Relaxed point defects in Li3Ga6N7 (R-3m)

Each is one defect in a periodic cell, named by the atoms that it adds and removes. Nearby atoms may have rearranged, and its site needn't be the most stable one. Unless it was free, the lattice is the bulk crystal's, which may come from another functional.

One N vacancy (Ga42Li21N48, charge -3), loosely relaxed in r2SCAN:
111
Lattice="-6.4768 -5.609 0 1.6192 -8.4136 0 -3.2384 -1.8697 18.4549" pbc="T T T"
N -4.82 -8.379 0.012
N -1.612 -8.402 -0.001
N 0.005 -5.576 0.004
N -1.572 -2.769 0.149
N -3.25 -11.191 0.204
N -3.236 -5.578 0.191
Li -0.004 -7.434 0.384
Li -4.849 -10.259 0.514
Li -1.616 -10.277 0.52
Li -3.219 -7.456 0.488
Li -1.62 -4.65 0.484
Li 0.063 -1.82 0.466
Li -4.859 -4.648 0.554
Ga -4.835 -8.384 2.04
Ga -1.604 -8.402 2.019
Ga -6.473 -5.582 2.025
Ga -0.004 -5.588 2.023
Ga -3.241 -11.193 2.108
Ga -3.234 -5.585 2.089
Ga -1.591 -2.785 2.081
N -4.891 -10.24 2.634
N -1.596 -10.248 2.649
N -3.216 -7.485 2.629
N 0.003 -7.457 2.584
N -6.442 -7.436 2.618
N -4.88 -4.662 2.668
N -1.596 -4.656 2.653
Ga -4.868 -10.264 4.633
Ga -1.61 -10.264 4.64
Ga -6.465 -7.459 4.628
Ga -3.234 -7.476 4.627
Ga 0.003 -7.468 4.61
Ga -4.867 -4.666 4.645
Ga -1.61 -4.665 4.639
N -3.237 -11.201 5.148
N -4.852 -8.401 5.164
N -1.608 -8.396 5.157
N -6.485 -5.599 5.164
N -3.235 -5.604 5.15
N 0.006 -5.612 5.156
N -1.605 -2.794 5.152
Ga -6.474 -11.236 7.17
Ga -3.24 -11.215 7.176
Ga -4.863 -8.415 7.188
Ga -1.619 -8.411 7.173
Ga -6.487 -5.616 7.186
Ga -3.237 -5.611 7.169
Ga -1.615 -2.809 7.179
N -4.866 -10.287 7.742
N -1.622 -10.281 7.733
N -6.482 -7.48 7.75
N -3.241 -7.477 7.748
N -4.861 -4.674 7.736
N -1.618 -4.68 7.735
N -6.484 -13.091 7.763
Li -4.839 -12.206 9.248
Li -6.493 -9.47 9.226
Li -0.067 -9.374 9.232
Li -1.642 -6.554 9.233
Li -4.832 -6.532 9.239
Li -3.265 -9.317 9.258
Li -3.262 -3.748 9.266
N -4.845 -8.466 10.639
N -6.499 -5.645 10.649
N -1.676 -2.853 10.634
N -3.261 -11.272 10.7
N -6.503 -11.235 10.679
N -1.649 -8.459 10.678
N -3.267 -5.647 10.691
Ga -6.502 -7.545 11.183
Ga -6.506 -13.119 11.255
Ga -4.873 -10.319 11.284
Ga -1.651 -10.323 11.292
Ga -3.26 -7.509 11.293
Ga -4.896 -4.724 11.309
Ga -1.656 -4.7 11.29
N -6.495 -7.633 13.12
N -6.532 -13.108 13.236
N -8.137 -10.318 13.307
N -4.86 -10.341 13.301
N -1.648 -10.329 13.324
N -3.264 -7.501 13.308
N -4.913 -4.737 13.318
Ga -6.5 -11.25 13.829
Ga -4.875 -8.465 13.821
Ga -8.09 -8.443 13.834
Ga -6.556 -5.763 13.844
Ga -3.259 -11.298 13.876
Ga -1.643 -8.443 13.85
Ga -3.276 -5.632 13.89
N -6.477 -11.179 15.845
N -4.812 -8.453 15.84
N -3.234 -11.327 15.907
N -1.649 -8.431 15.87
N -8.003 -8.302 15.869
N -3.153 -5.569 15.901
Ga -6.308 -6.974 15.952
Ga -6.265 -13.173 16.183
Ga -4.838 -10.298 16.385
Ga -1.608 -10.295 16.384
Ga -8.037 -10.198 16.401
Ga -3.233 -7.458 16.39
Ga -4.987 -4.884 16.496
Li -4.984 -8.323 17.849
Li -7.995 -13.954 17.9
Li -6.468 -11.299 17.916
Li -7.948 -8.284 17.873
Li -3.223 -11.255 17.951
Li -3.212 -5.565 17.958
Li -6.527 -5.602 18.086
N -8.081 -15.862 18.45

One N vacancy (Ga42Li21N48, charge +1), relaxed in r2SCAN:
111
Lattice="-6.4768 -5.609 0 1.6192 -8.4136 0 -3.2384 -1.8697 18.4549" pbc="T T T"
N -3.239 -11.22 0
N -1.618 -8.415 -0.001
N -3.24 -5.608 0
N 0 -5.612 0
N -1.618 -2.806 0
Li -4.86 -10.283 0.484
Li -1.62 -10.285 0.486
Li -3.235 -7.479 0.485
Li -0.003 -7.48 0.462
Li -4.859 -4.676 0.465
Li -1.618 -4.676 0.488
Li -0.001 -1.871 0.461
Ga -3.243 -11.225 2.036
Ga -4.859 -8.41 2.034
Ga -1.613 -8.416 2.042
Ga -6.48 -5.611 2.01
Ga -3.244 -5.608 2.04
Ga 0.001 -5.619 2.042
Ga -1.613 -2.803 2.039
N -4.861 -10.278 2.558
N -1.624 -10.289 2.56
N -6.476 -7.469 2.564
N -3.237 -7.478 2.562
N 0.006 -7.486 2.575
N -4.87 -4.679 2.565
N -1.62 -4.674 2.562
Ga -4.866 -10.268 4.587
Ga -1.629 -10.3 4.591
Ga -3.234 -7.474 4.594
Ga -6.471 -7.399 4.625
Ga -4.926 -4.711 4.624
Ga -1.61 -4.67 4.593
Ga 0.058 -7.522 4.651
N -3.266 -11.234 5.101
N -4.868 -8.393 5.106
N -1.614 -8.436 5.101
N -3.257 -5.594 5.089
N 0.016 -5.617 5.093
N -1.602 -2.78 5.091
Ga -6.466 -11.207 7.122
Ga -3.247 -11.211 7.14
Ga -4.842 -8.414 7.142
Ga -1.627 -8.438 7.137
Ga -3.228 -5.618 7.122
Ga -1.626 -2.81 7.125
N -6.484 -13.086 7.603
N -4.861 -10.279 7.736
N -1.621 -10.294 7.733
N -6.48 -7.497 7.662
N -3.233 -7.475 7.728
Ga -6.471 -5.616 7.665
N -4.844 -4.668 7.657
N -1.618 -4.676 7.689
Li -6.476 -9.399 9.22
Li -1.674 -6.509 9.219
Li -3.195 -3.719 9.22
Li -4.84 -11.806 9.325
Li -0.289 -9.542 9.321
Li -3.241 -9.351 9.263
Li -4.559 -6.712 9.322
N -6.477 -5.611 10.643
N -6.463 -11.202 10.706
N -3.259 -11.211 10.727
N -4.84 -8.401 10.724
N -1.615 -8.436 10.722
N -3.23 -5.631 10.708
N -1.641 -2.803 10.711
Ga -6.469 -13.087 11.257
Ga -4.866 -10.251 11.342
Ga -1.646 -10.299 11.342
Ga -6.484 -7.467 11.26
Ga -3.213 -7.49 11.342
Ga -4.867 -4.682 11.26
Ga -1.622 -4.674 11.29
N -6.474 -13.089 13.318
N -8.098 -10.285 13.331
N -6.48 -7.474 13.319
N -4.863 -4.68 13.319
N -4.863 -10.278 13.357
N -1.625 -10.289 13.358
N -3.234 -7.48 13.356
Ga -6.481 -11.227 13.834
Ga -3.245 -11.231 13.84
Ga -8.088 -8.418 13.832
Ga -4.863 -8.407 13.841
Ga -1.607 -8.415 13.841
Ga -6.477 -5.611 13.831
Ga -3.241 -5.606 13.833
N -6.476 -11.222 15.886
N -3.239 -11.223 15.887
N -8.091 -8.417 15.884
N -4.858 -8.413 15.889
N -1.614 -8.415 15.887
N -6.475 -5.61 15.884
N -3.237 -5.609 15.885
Ga -6.475 -13.088 16.409
Ga -8.096 -10.284 16.404
Ga -4.86 -10.283 16.402
Ga -1.619 -10.285 16.394
Ga -6.478 -7.476 16.407
Ga -3.238 -7.478 16.401
Ga -4.858 -4.676 16.407
Li -8.096 -14.022 17.962
Li -6.476 -11.218 17.971
Li -3.242 -11.22 17.962
Li -8.092 -8.416 17.964
Li -4.859 -8.412 17.967
Li -6.473 -5.608 17.973
Li -3.238 -5.615 17.969
N -3.239 -1.871 18.442
N -8.096 -10.283 18.453

One N vacancy (Ga42Li21N48, charge -1), loosely relaxed in r2SCAN:
111
Lattice="-6.4768 -5.609 0 1.6192 -8.4136 0 -3.2384 -1.8697 18.4549" pbc="T T T"
N -3.197 -11.247 0.038
N -4.815 -8.422 0.002
N 0.045 -5.626 0
N -3.201 -5.635 0.065
N -1.578 -2.826 0.068
Li 0.049 -7.499 0.437
Li -4.812 -10.306 0.469
Li -1.593 -10.289 0.492
Li -3.203 -7.521 0.464
Li -4.846 -4.696 0.493
Li -1.572 -4.701 0.478
Li 0.042 -1.879 0.476
Ga -3.208 -11.237 2.033
Ga -4.824 -8.427 2.031
Ga -1.587 -8.432 2.028
Ga -6.454 -5.627 2.033
Ga 0.035 -5.626 2.027
Ga -3.21 -5.629 2.052
Ga -1.591 -2.824 2.056
N -4.835 -10.292 2.574
N -1.593 -10.293 2.59
N -6.444 -7.489 2.577
N -3.207 -7.502 2.578
N 0.024 -7.492 2.566
N -4.84 -4.694 2.585
N -1.586 -4.696 2.587
Ga -4.844 -10.288 4.609
Ga -1.605 -10.287 4.614
Ga -6.46 -7.483 4.614
Ga -3.224 -7.49 4.611
Ga 0.014 -7.484 4.61
Ga -4.848 -4.679 4.61
Ga -1.603 -4.683 4.613
N -3.224 -11.224 5.117
N -4.842 -8.421 5.12
N -1.602 -8.419 5.12
N -6.464 -5.616 5.118
N -3.226 -5.618 5.111
N 0.017 -5.618 5.117
N -1.602 -2.813 5.114
Ga -3.241 -5.612 7.148
Ga -6.472 -11.221 7.159
Ga -3.235 -11.218 7.155
Ga -4.855 -8.418 7.162
Ga -1.613 -8.413 7.16
Ga -6.479 -5.611 7.161
Ga -1.615 -2.811 7.156
N -6.478 -13.085 7.73
N -4.857 -10.284 7.732
N -1.618 -10.284 7.726
N -6.479 -7.48 7.727
N -3.24 -7.476 7.729
N -4.859 -4.673 7.725
N -1.624 -4.678 7.721
Li -4.858 -12.117 9.22
Li -6.492 -9.35 9.246
Li -3.224 -9.316 9.238
Li -4.892 -6.534 9.226
Li -1.68 -6.492 9.203
Li -3.286 -3.736 9.232
Li -1.661 -0.971 9.226
N -6.53 -11.167 10.7
N -3.288 -11.207 10.746
N -1.698 -8.406 10.7
N -6.533 -5.579 10.725
N -3.289 -5.574 10.747
N -1.664 -2.763 10.744
N -4.916 -8.381 10.751
Ga -6.56 -13.048 11.227
Ga -4.905 -10.255 11.306
Ga -1.676 -10.264 11.318
Ga -6.53 -7.435 11.316
Ga -3.297 -7.446 11.308
Ga -4.923 -4.658 11.317
Ga -1.671 -4.63 11.31
N -6.627 -13.013 13.222
N -4.9 -10.261 13.345
N -8.158 -10.222 13.347
N -3.304 -7.444 13.341
N -1.677 -10.277 13.362
N -6.524 -7.41 13.39
N -4.946 -4.676 13.387
Ga -6.541 -11.17 13.827
Ga -1.703 -8.401 13.828
Ga -6.646 -5.516 13.819
Ga -3.289 -11.227 13.886
Ga -8.124 -8.364 13.891
Ga -4.901 -8.39 13.874
Ga -3.28 -5.583 13.874
N -3.244 -11.372 15.92
N -6.476 -11.193 15.859
N -4.792 -8.478 15.895
N -1.655 -8.469 15.859
N -7.994 -8.315 15.921
N -3.141 -5.601 15.897
Ga -6.348 -13.18 16.048
Ga -4.83 -10.336 16.4
Ga -1.618 -10.329 16.405
Ga -8.037 -10.226 16.414
Ga -3.204 -7.481 16.408
Ga -6.282 -7.295 16.441
Ga -4.911 -4.943 16.445
Li -7.999 -14.011 17.883
Li -6.453 -11.319 17.885
Li -3.211 -11.297 17.937
Li -8.021 -8.387 17.942
Li -4.829 -8.449 17.956
Li -3.185 -5.608 17.962
Li -6.463 -5.617 18.097
N -9.686 -7.501 18.446
N -4.824 -10.315 18.452

One N vacancy (Ga42Li21N48, charge -2, atomic moments summing to 0.7 μB), loosely relaxed in r2SCAN:
111
Lattice="-6.4768 -5.609 0 1.6192 -8.4136 0 -3.2384 -1.8697 18.4549" pbc="T T T"
N -4.838 -8.425 0.002
N -3.237 -11.229 0.145
N -3.226 -5.643 0.11
N -1.608 -2.826 0.07
Li 0.029 -7.498 0.416
Li -4.845 -10.299 0.486
Li -1.617 -10.294 0.514
Li -3.221 -7.527 0.465
Li -4.863 -4.685 0.512
Li -1.606 -4.694 0.463
Li 0.018 -1.883 0.465
Ga -4.844 -8.426 2.03
Ga -1.6 -8.432 2.025
Ga -6.47 -5.623 2.027
Ga 0.006 -5.622 2.017
Ga -1.611 -2.825 2.044
Ga -3.234 -11.226 2.075
Ga -3.231 -5.63 2.064
N -4.877 -10.282 2.604
N -1.6 -10.284 2.62
N -6.461 -7.485 2.583
N -3.223 -7.512 2.594
N 0.009 -7.488 2.569
N -4.863 -4.699 2.618
N -1.606 -4.694 2.603
Ga -4.863 -10.282 4.617
Ga -1.61 -10.283 4.625
Ga -6.47 -7.481 4.609
Ga -3.232 -7.49 4.614
Ga 0.004 -7.481 4.608
Ga -4.861 -4.681 4.624
Ga -1.612 -4.681 4.615
N -3.235 -11.22 5.126
N -4.852 -8.415 5.132
N -1.609 -8.414 5.134
N -6.479 -5.616 5.131
N -3.233 -5.618 5.125
N 0.005 -5.619 5.132
N -1.608 -2.812 5.129
Ga -6.477 -11.222 7.165
Ga -3.237 -11.215 7.161
Ga -4.857 -8.415 7.166
Ga -1.613 -8.409 7.168
Ga -6.483 -5.61 7.168
Ga -3.242 -5.613 7.158
Ga -1.613 -2.809 7.162
N -6.479 -13.084 7.74
N -4.861 -10.282 7.73
N -1.617 -10.282 7.727
N -6.479 -7.478 7.737
N -3.242 -7.477 7.736
N -4.861 -4.671 7.724
N -1.626 -4.676 7.73
Li -4.855 -12.116 9.232
Li -4.899 -6.539 9.242
Li -1.674 -6.486 9.227
Li -3.26 -3.733 9.234
Li -1.63 -0.964 9.243
Li -6.477 -9.341 9.259
Li -3.213 -9.319 9.251
N -6.493 -11.171 10.685
N -3.259 -11.193 10.702
N -4.887 -8.379 10.734
N -1.66 -8.405 10.689
N -6.495 -5.58 10.683
N -3.243 -5.581 10.703
N -1.63 -2.763 10.729
Ga -6.517 -13.053 11.239
Ga -4.876 -10.253 11.304
Ga -1.645 -10.265 11.307
Ga -6.498 -7.426 11.329
Ga -3.264 -7.448 11.3
Ga -4.878 -4.651 11.283
Ga -1.634 -4.632 11.304
N -6.573 -13.026 13.217
N -4.87 -10.257 13.337
N -1.642 -10.274 13.339
N -8.107 -10.227 13.331
N -3.276 -7.447 13.324
N -4.856 -4.645 13.283
N -6.494 -7.4 13.372
Ga -6.501 -11.192 13.84
Ga -1.663 -8.4 13.82
Ga -3.253 -11.224 13.87
Ga -8.09 -8.363 13.884
Ga -4.885 -8.382 13.882
Ga -3.24 -5.579 13.853
Ga -6.538 -5.484 13.891
N -1.688 -8.479 15.842
N -3.246 -11.361 15.901
N -6.467 -11.245 15.87
N -4.841 -8.464 15.9
N -8.015 -8.35 15.91
N -3.129 -5.614 15.874
Ga -6.326 -13.28 16.073
Ga -4.965 -4.978 16.315
Ga -8.031 -10.254 16.405
Ga -4.84 -10.336 16.388
Ga -1.624 -10.333 16.397
Ga -3.231 -7.486 16.39
Ga -6.362 -7.233 16.455
Li -8.002 -13.997 17.884
Li -6.467 -11.346 17.893
Li -3.233 -11.318 17.916
Li -8.035 -8.388 17.942
Li -4.87 -8.439 17.943
Li -3.227 -5.598 17.926
Li -6.517 -5.6 18.096
N -9.703 -7.501 18.447
N -3.221 -7.492 18.45
N -4.84 -10.317 18.452

One Ga vacancy (Ga41Li21N49, charge -3), loosely relaxed in r2SCAN:
111
Lattice="-6.4768 -5.609 0 1.6192 -8.4136 0 -3.2384 -1.8697 18.4549" pbc="T T T"
N -3.229 -5.644 -0.002
N 0.025 -5.584 -0.001
N -1.656 -2.796 -0.001
Li -4.85 -10.287 0.505
Li -1.621 -10.274 0.503
Li -3.249 -7.484 0.503
Li -1.62 -4.674 0.5
Li 0.269 -7.632 0.737
Li -5.125 -4.835 0.737
Li -0.006 -1.557 0.74
Ga -3.213 -11.25 2.062
Ga -4.898 -8.418 2.061
Ga -1.606 -8.379 2.061
Ga -3.255 -5.601 2.067
Ga 0.003 -5.63 2.067
Ga -1.602 -2.795 2.068
N -4.836 -10.301 2.56
N -1.616 -10.253 2.561
N -6.486 -7.602 2.599
N -3.271 -7.489 2.561
N -0.107 -7.413 2.597
N -1.619 -4.674 2.552
N -4.746 -4.615 2.598
Ga 0.024 -7.491 4.505
Ga -6.48 -7.448 4.505
Ga -4.879 -4.688 4.505
Ga -4.853 -10.279 4.586
Ga -1.622 -10.279 4.587
Ga -3.239 -7.481 4.587
Ga -1.618 -4.674 4.576
N -3.236 -11.222 5.123
N -4.859 -8.411 5.122
N -1.614 -8.412 5.123
N -6.474 -5.608 5.139
N -3.236 -5.614 5.118
N 0.008 -5.608 5.117
N -1.62 -2.805 5.118
Ga -6.475 -11.224 7.123
Ga -3.236 -11.227 7.128
Ga -4.861 -8.411 7.126
Ga -1.611 -8.413 7.128
Ga -6.476 -5.611 7.12
Ga -3.24 -5.609 7.124
Ga -1.613 -2.803 7.124
N -4.859 -10.283 7.736
N -1.621 -10.283 7.738
N -3.239 -7.479 7.736
N -1.621 -4.673 7.732
N -6.478 -13.085 7.752
N -6.48 -7.479 7.752
N -4.858 -4.675 7.751
Li -6.468 -14.951 9.182
Li -4.866 -12.156 9.181
Li -6.476 -9.345 9.178
Li -3.25 -9.344 9.18
Li -4.862 -6.539 9.177
Li -1.615 -6.54 9.177
Li -3.246 -3.751 9.179
N -6.476 -11.216 10.709
N -3.24 -11.216 10.732
N -4.856 -8.411 10.706
N -1.618 -8.41 10.731
N -6.477 -5.608 10.706
N -3.239 -5.607 10.705
N -1.619 -2.805 10.732
Ga -6.474 -13.08 11.285
Ga -4.866 -10.274 11.286
Ga -1.622 -10.279 11.291
Ga -6.475 -7.473 11.283
Ga -3.246 -7.47 11.283
Ga -4.862 -4.676 11.283
Ga -1.623 -4.678 11.284
N -6.465 -13.082 13.318
N -8.101 -10.295 13.318
N -4.87 -10.273 13.318
N -1.622 -10.28 13.333
N -6.47 -7.477 13.313
N -3.248 -7.469 13.314
N -4.864 -4.682 13.314
Ga -3.253 -11.228 13.832
Ga -8.082 -8.423 13.831
Ga -1.62 -8.394 13.831
Ga -6.477 -11.219 13.859
Ga -4.852 -8.41 13.858
Ga -6.476 -5.618 13.858
Ga -3.245 -5.606 13.858
N -3.275 -11.246 15.819
N -8.052 -8.434 15.818
N -1.622 -8.368 15.818
N -6.475 -11.218 15.884
N -4.836 -8.41 15.881
N -6.482 -5.629 15.881
N -3.25 -5.595 15.881
Ga -1.62 -10.282 16.339
Ga -6.479 -13.097 16.444
Ga -8.105 -10.276 16.445
Ga -4.848 -10.278 16.444
Ga -6.462 -7.497 16.464
Ga -3.231 -7.455 16.465
Ga -4.882 -4.677 16.465
Li -8.098 -14.053 17.933
Li -3.213 -11.205 17.934
Li -8.121 -8.397 17.935
Li -6.477 -11.218 17.987
Li -4.769 -8.46 18.078
Li -6.563 -5.664 18.076
Li -3.241 -5.507 18.077
N -1.62 -10.285 18.187
N -6.5 -13.089 18.446
N -8.085 -10.262 18.448
N -4.844 -10.301 18.447

One interstitial N atom (Ga42Li21N50, charge +1, atomic moments summing to 1.5 μB), loosely relaxed in r2SCAN:
113
Lattice="-6.4768 -5.609 0 1.6192 -8.4136 0 -3.2384 -1.8697 18.4549" pbc="T T T"
Li -4.859 -10.308 0.46
Li -1.622 -10.309 0.463
Li -3.241 -7.503 0.458
Li -0.003 -7.502 0.463
Li -4.859 -4.697 0.464
Li -1.619 -4.699 0.462
Li 0 -1.895 0.459
Ga -3.245 -11.248 2.019
Ga -4.859 -8.448 2.013
Ga -1.625 -8.445 2.007
Ga -6.478 -5.644 2.009
Ga -3.238 -5.644 2.01
Ga 0.002 -5.639 2.017
Ga -1.617 -2.835 2.01
N -1.622 -10.315 2.539
N -0.005 -7.512 2.538
N -4.861 -4.707 2.538
N -1.622 -4.704 2.54
N -4.861 -10.311 2.574
N -6.475 -7.512 2.554
N -3.246 -7.513 2.553
Ga -4.86 -10.333 4.616
Ga -1.611 -10.327 4.554
Ga -6.477 -7.521 4.579
Ga -3.24 -7.524 4.579
Ga -0.008 -7.542 4.55
Ga -4.858 -4.74 4.55
Ga -1.632 -4.711 4.557
N -3.221 -11.284 5.072
N -1.627 -8.47 5.076
N -3.234 -5.656 5.082
N -0.02 -5.672 5.072
N -6.479 -5.65 5.075
N -1.612 -2.849 5.075
N -4.857 -8.464 5.164
Ga -3.057 -11.444 7.049
Ga -6.672 -11.426 7.052
Ga -1.645 -8.518 7.105
Ga -4.857 -8.122 7.147
Ga -6.507 -5.62 7.101
Ga -3.191 -5.634 7.126
Ga -1.599 -2.838 7.103
N -4.863 -10.82 7.581
N -1.63 -10.368 7.694
N -0.056 -7.595 7.703
N -3.171 -7.466 7.721
N -6.535 -7.443 7.715
N -4.838 -4.804 7.707
N -1.593 -4.692 7.695
N -4.858 -9.747 8.264
Li -8.04 -6.509 9.238
Li -4.859 -12.31 9.288
Li -6.624 -9.199 9.304
Li -3.089 -9.229 9.327
Li -1.658 -6.607 9.289
Li -4.816 -6.379 9.333
Li -3.213 -3.696 9.308
N -6.473 -11.212 10.735
N -3.226 -11.203 10.731
N -1.626 -8.395 10.729
N -6.472 -5.581 10.725
N -3.24 -5.587 10.741
N -1.608 -2.793 10.724
N -4.854 -8.369 10.834
Ga -6.485 -13.068 11.319
Ga -4.859 -10.262 11.282
Ga -1.612 -10.267 11.316
Ga -6.479 -7.445 11.334
Ga -3.241 -7.446 11.349
Ga -1.611 -4.669 11.315
Ga -4.855 -4.64 11.339
N -4.858 -10.285 13.349
N -1.617 -10.282 13.35
N -6.48 -13.087 13.352
N -8.097 -10.278 13.352
N -6.488 -7.465 13.367
N -3.229 -7.468 13.376
N -4.861 -4.672 13.362
Ga -6.472 -11.216 13.833
Ga -3.24 -11.214 13.836
Ga -8.096 -8.415 13.846
Ga -4.858 -8.416 13.81
Ga -1.615 -8.418 13.847
Ga -3.235 -5.603 13.849
Ga -6.48 -5.603 13.852
N -6.478 -11.233 15.888
N -3.236 -11.232 15.889
N -8.095 -8.428 15.893
N -4.856 -8.426 15.883
N -1.616 -8.429 15.893
N -6.476 -5.62 15.896
N -3.237 -5.621 15.894
Ga -6.479 -13.1 16.4
Ga -8.096 -10.297 16.397
Ga -4.859 -10.294 16.385
Ga -1.62 -10.298 16.398
Ga -6.475 -7.493 16.389
Ga -3.241 -7.494 16.387
Ga -4.859 -4.685 16.399
Li -8.098 -14.044 17.955
Li -6.476 -11.239 17.955
Li -3.242 -11.237 17.955
Li -8.094 -8.433 17.955
Li -4.856 -8.433 17.952
Li -6.477 -5.632 17.957
Li -3.239 -5.633 17.954
N -6.48 -13.109 18.45
N -8.096 -10.307 18.449
N -4.86 -10.305 18.442
N -6.477 -7.502 18.445
N -3.238 -7.501 18.448
N -4.858 -4.696 18.446
N -3.24 -1.894 18.446

One interstitial N atom (Ga42Li21N50, charge +3), loosely relaxed in r2SCAN:
113
Lattice="-6.4768 -5.609 0 1.6192 -8.4136 0 -3.2384 -1.8697 18.4549" pbc="T T T"
Li -4.858 -10.3 0.431
Li -1.62 -10.3 0.43
Li -3.238 -7.495 0.428
Li 0 -7.495 0.43
Li -4.857 -4.69 0.429
Li -1.619 -4.692 0.428
Li -0.001 -1.887 0.43
Ga -3.239 -11.237 1.975
Ga -4.854 -8.433 1.975
Ga -1.619 -8.432 1.969
Ga -6.473 -5.628 1.971
Ga -3.237 -5.628 1.97
Ga 0.001 -5.627 1.974
Ga -1.62 -2.826 1.971
N -4.859 -10.301 2.547
N -1.622 -10.3 2.524
N -6.478 -7.499 2.52
N -3.239 -7.495 2.528
N 0.001 -7.495 2.521
N -4.856 -4.692 2.529
N -1.621 -4.694 2.529
Ga -4.852 -10.305 4.537
Ga -1.607 -10.289 4.51
Ga -6.49 -7.499 4.501
Ga -3.213 -7.49 4.516
Ga 0.013 -7.514 4.504
Ga -4.853 -4.718 4.519
Ga -1.634 -4.681 4.518
N -3.23 -11.245 5.086
N -4.85 -8.432 5.082
N -1.605 -8.432 5.074
N -6.471 -5.639 5.07
N -3.23 -5.633 5.107
N 0.002 -5.633 5.086
N -1.616 -2.823 5.072
Ga -2.941 -11.412 6.999
Ga -4.844 -8.095 6.988
Ga -0.289 -5.807 6.994
Ga -1.612 -8.473 7.069
Ga -6.492 -5.623 7.06
Ga -3.238 -5.639 7.138
Ga -1.58 -2.826 7.066
N -6.476 -13.135 7.714
N -4.828 -10.337 7.737
N -1.582 -10.309 7.709
N -6.475 -7.493 7.716
N -3.208 -7.519 7.729
N -4.877 -4.72 7.718
N -1.624 -4.685 7.723
N -4.852 -10.313 8.92
Li -4.877 -12.575 9.265
Li -6.772 -9.158 9.301
Li -2.958 -9.095 9.298
Li -4.861 -6.542 9.341
Li -1.634 -6.532 9.345
Li -3.203 -3.759 9.333
Li -1.636 -0.965 9.269
N -1.62 -8.412 10.7
N -6.48 -5.623 10.698
N -3.242 -5.616 10.707
N -1.628 -2.809 10.696
N -6.487 -11.228 10.76
N -3.24 -11.228 10.759
N -4.858 -8.411 10.755
Ga -6.483 -13.113 11.331
Ga -4.866 -10.286 11.342
Ga -1.612 -10.274 11.324
Ga -6.498 -7.474 11.334
Ga -3.232 -7.466 11.346
Ga -4.862 -4.7 11.334
Ga -1.644 -4.672 11.341
N -6.481 -13.101 13.331
N -8.104 -10.294 13.337
N -4.865 -10.289 13.346
N -1.624 -10.293 13.327
N -6.487 -7.488 13.332
N -3.242 -7.489 13.338
N -4.863 -4.682 13.333
Ga -6.479 -11.232 13.841
Ga -3.243 -11.226 13.839
Ga -8.101 -8.427 13.846
Ga -4.863 -8.422 13.843
Ga -1.621 -8.428 13.845
Ga -6.477 -5.621 13.845
Ga -3.245 -5.622 13.848
N -6.479 -11.234 15.868
N -3.236 -11.234 15.867
N -8.096 -8.428 15.869
N -4.857 -8.427 15.869
N -1.618 -8.429 15.869
N -6.478 -5.623 15.868
N -3.238 -5.624 15.87
Ga -6.479 -13.1 16.38
Ga -8.098 -10.296 16.379
Ga -4.859 -10.297 16.371
Ga -1.621 -10.297 16.38
Ga -6.478 -7.492 16.379
Ga -3.24 -7.492 16.378
Ga -4.86 -4.688 16.379
Li -8.096 -14.038 17.935
Li -6.476 -11.234 17.933
Li -3.239 -11.234 17.934
Li -8.096 -8.43 17.935
Li -4.856 -8.43 17.933
Li -6.478 -5.624 17.935
Li -3.238 -5.625 17.935
N -6.478 -13.104 18.427
N -8.095 -10.301 18.426
N -4.857 -10.299 18.421
N -6.477 -7.495 18.423
N -3.237 -7.494 18.425
N -4.859 -4.691 18.423
N -3.238 -1.886 18.423
